Relaxed structures: PbZr0.5Ti0.5O3/KTaO3 on YLuO3(001)

Each layer is strained to the substrate's lattice, and an alloy is one ordered cell. In a superlattice, the layers' middles were held while the interfaces relaxed.

Bulk PbZr0.5Ti0.5O3, strained in its (001) plane, started from a⁻a⁻c⁻ tilts (PbZr0.5Ti0.5O3), relaxed in r2SCAN:
{"group": "C2/m", "cell": {"a": 9.814, "b": 5.754, "c": 5.754, "beta": 125.5}, "sites": [["O", "4i", 0.2414, 0.5, 0.7963], ["O", "8j", 0.0323, 0.2567, 0.2903], ["Pb", "4i", 0.2492, 0, 0.7368], ["Ti", "2d", 0, 0.5, 0.5], ["Zr", "2a", 0, 0, 0]]}

A superlattice of the two layers (11 K, 72 O, 13 Pb, 11 Ta, 7 Ti and 6 Zr atoms), relaxed in r2SCAN:
120
Lattice="5.754 0 0 0 5.754 0 -0.1786 0 47.7685" pbc="T T T"
Ta 0.137 5.751 0.045
Ti 3.099 2.898 0.073
K 2.918 0.051 1.985
K 0.062 2.912 1.992
O 2.883 2.863 1.988
O 5.737 5.737 1.993
Ta 2.893 3.013 3.948
Ta 0.012 0.132 3.983
O 1.427 1.414 3.966
O 4.344 1.42 3.973
O 1.464 4.301 3.965
O 4.311 4.297 3.971
O 2.879 2.862 5.949
K 2.882 0.036 5.956
K 0.007 2.914 5.956
O 0.003 5.738 5.95
Ta 0 0 7.927
O 1.438 1.439 7.927
O 4.315 1.438 7.928
Ta 2.877 2.877 7.927
O 1.439 4.316 7.927
O 4.316 4.315 7.928
O 0 0.001 9.909
K 2.877 0.001 9.909
K 0 2.878 9.909
O 2.877 2.878 9.909
Ta 0 0 11.891
O 1.438 1.439 11.892
O 4.315 1.438 11.89
Ta 2.877 2.877 11.891
O 1.439 4.316 11.892
O 4.316 4.315 11.89
O 0 -0.001 13.873
K 0 2.876 13.873
O 2.877 2.876 13.873
K 2.877 5.753 13.873
O 1.415 1.421 15.846
Ta 3.004 2.875 15.85
O 1.413 4.333 15.844
O 4.292 4.297 15.849
Ta 0.129 5.752 15.841
O 4.291 1.456 15.853
O -0.034 0.001 17.814
K 0.063 2.876 17.813
O 2.824 2.888 17.821
K 2.941 5.736 17.809
O 1.424 1.432 19.809
O 4.296 1.461 19.757
Ta 2.994 2.827 19.801
O 1.417 4.346 19.826
O 4.277 4.314 19.778
Ta 0.118 5.741 19.782
O 5.602 0.027 21.709
K 0.033 2.842 21.816
O 2.917 2.968 21.763
Pb 2.975 5.462 21.923
O 1.51 1.501 23.721
O 1.518 4.353 23.693
Ti 2.845 2.755 23.787
O 4.19 4.415 23.82
Zr 0.022 5.701 23.791
O 4.316 1.586 23.918
O 2.732 3.028 25.719
Pb 2.842 5.454 25.714
Pb -0.093 2.584 25.809
O 0.164 0.137 25.856
O 4.416 1.523 27.618
O 4.277 4.455 27.631
Zr 2.847 2.792 27.803
Ti -0.068 5.655 27.805
O 1.363 1.448 27.99
O 1.368 4.408 27.971
O 5.442 0.115 29.722
Pb -0.011 2.658 29.745
Pb 2.739 5.556 29.788
O 3.117 2.979 29.854
O 1.419 1.476 31.53
O 1.417 4.276 31.53
Zr -0.069 0 31.788
Ti 2.808 2.877 31.788
O 4.199 1.478 32.046
O 4.198 4.278 32.046
O 2.479 2.877 33.717
Pb 2.866 0 33.779
Pb 5.6 2.877 33.792
O 0.233 0 33.854
O 4.268 1.401 35.525
O 4.267 4.355 35.525
Ti -0.096 0 35.783
Zr 2.781 2.877 35.783
O 1.295 1.399 36.041
O 1.294 4.353 36.041
O 5.329 0 37.712
Pb 2.696 0 37.787
Pb -0.039 2.877 37.774
O 3.082 2.877 37.849
O 1.235 1.563 39.598
O 1.359 4.31 39.554
Ti 2.848 2.866 39.776
Zr -0.085 5.725 39.756
O 4.032 1.409 39.944
O 4.13 4.259 39.99
O 2.468 2.868 41.743
Pb 0.104 2.708 41.816
Pb 3.059 5.723 41.83
O -0.137 0.112 41.866
O 4.182 4.379 43.717
O 4.058 1.313 43.786
Zr 2.82 2.897 43.807
Ti -0.034 5.741 43.812
O 1.087 1.517 43.875
O 1.218 4.398 43.889
O 5.428 0.012 45.815
Pb 3.015 0.084 45.82
Pb 0.173 2.864 45.867
O 2.593 2.852 45.889
O 1.189 1.431 47.74
O 4.09 1.445 47.749
O 1.21 4.335 47.74
O 4.1 4.313 47.763
